Relaxed structures: Y(0001) on CaF2(111) (fluorite structure)

The metal film is strained to fit the substrate, and the learned potential PET-MAD placed it. DFT then relaxed the substrate's upper half and the film's two nearest planes, with the rest of the film rigid.

The substrate's slab alone (21 Ca and 42 F atoms), relaxed in r2SCAN+rVV10:
63
Lattice="-9.5745 3.3167 0 -7.6596 -6.6334 0 0 0 29.8962" pbc="T T F"
F -11.485 -4.422 5.5
F -7.655 -4.422 5.5
F -13.4 -1.105 5.5
F -9.57 -1.105 5.5
F -5.74 -1.105 5.5
F -1.91 -1.105 5.5
F -7.655 2.212 5.5
Ca -9.573 -5.53 6.313
Ca -15.318 -2.213 6.313
Ca -11.488 -2.213 6.313
Ca -7.658 -2.213 6.313
Ca -3.828 -2.213 6.313
Ca -9.573 1.104 6.313
Ca -5.743 1.104 6.313
F -13.402 -3.317 7.116
F -9.572 -3.317 7.116
F -5.742 -3.317 7.116
F -11.487 0 7.116
F -7.657 0 7.116
F -3.827 0 7.116
F -9.572 3.316 7.116
F -9.574 -5.528 8.659
F -15.319 -2.211 8.659
F -11.489 -2.211 8.659
F -7.659 -2.211 8.659
F -3.829 -2.211 8.659
F -9.574 1.105 8.659
F -5.744 1.105 8.659
Ca -13.404 -3.317 9.454
Ca -9.575 -3.317 9.454
Ca -5.745 -3.317 9.454
Ca -11.489 0 9.454
Ca -7.66 0 9.454
Ca -3.83 0 9.454
Ca 0 0 9.454
F -11.489 -4.422 10.252
F -7.66 -4.422 10.252
F -13.404 -1.105 10.252
F -9.575 -1.105 10.252
F -5.745 -1.105 10.252
F -1.915 -1.105 10.252
F -7.66 2.211 10.252
F -13.406 -3.319 11.797
F -9.576 -3.319 11.797
F -5.746 -3.319 11.797
F -11.491 -0.003 11.797
F -7.661 -0.003 11.797
F -3.831 -0.003 11.797
F -0.002 -0.003 11.797
Ca -11.494 -4.424 12.597
Ca -7.664 -4.424 12.597
Ca -13.409 -1.107 12.597
Ca -9.579 -1.107 12.597
Ca -5.749 -1.107 12.597
Ca -1.919 -1.107 12.597
Ca -7.664 2.21 12.597
F -9.578 -5.53 13.413
F -15.323 -2.214 13.413
F -11.493 -2.214 13.413
F -7.663 -2.214 13.413
F -3.833 -2.214 13.413
F -9.578 1.103 13.413
F -5.748 1.103 13.413

The strained film alone (28 Y atoms), relaxed in r2SCAN+rVV10:
28
Lattice="-9.5745 3.3167 0 -7.6596 -6.6334 0 0 0 29.8962" pbc="T T F"
Y -6.736 -5.218 15.887
Y -13.302 -4.27 15.887
Y -9.745 -2.849 15.887
Y -6.189 -1.427 15.887
Y -12.755 -0.48 15.887
Y -2.633 -0.006 15.887
Y -9.198 0.942 15.887
Y -11.115 -4.58 18.553
Y -7.559 -3.159 18.553
Y -14.124 -2.211 18.553
Y -4.003 -1.737 18.553
Y -10.568 -0.79 18.553
Y -0.446 -0.316 18.553
Y -7.012 0.632 18.553
Y -6.738 -5.209 21.361
Y -13.304 -4.262 21.361
Y -9.747 -2.84 21.361
Y -6.191 -1.419 21.361
Y -12.757 -0.471 21.361
Y -2.635 0.003 21.361
Y -9.2 0.95 21.361
Y -11.115 -4.577 24.203
Y -7.559 -3.156 24.203
Y -14.124 -2.208 24.203
Y -4.003 -1.735 24.203
Y -10.568 -0.787 24.203
Y -0.446 -0.313 24.203
Y -7.012 0.635 24.203
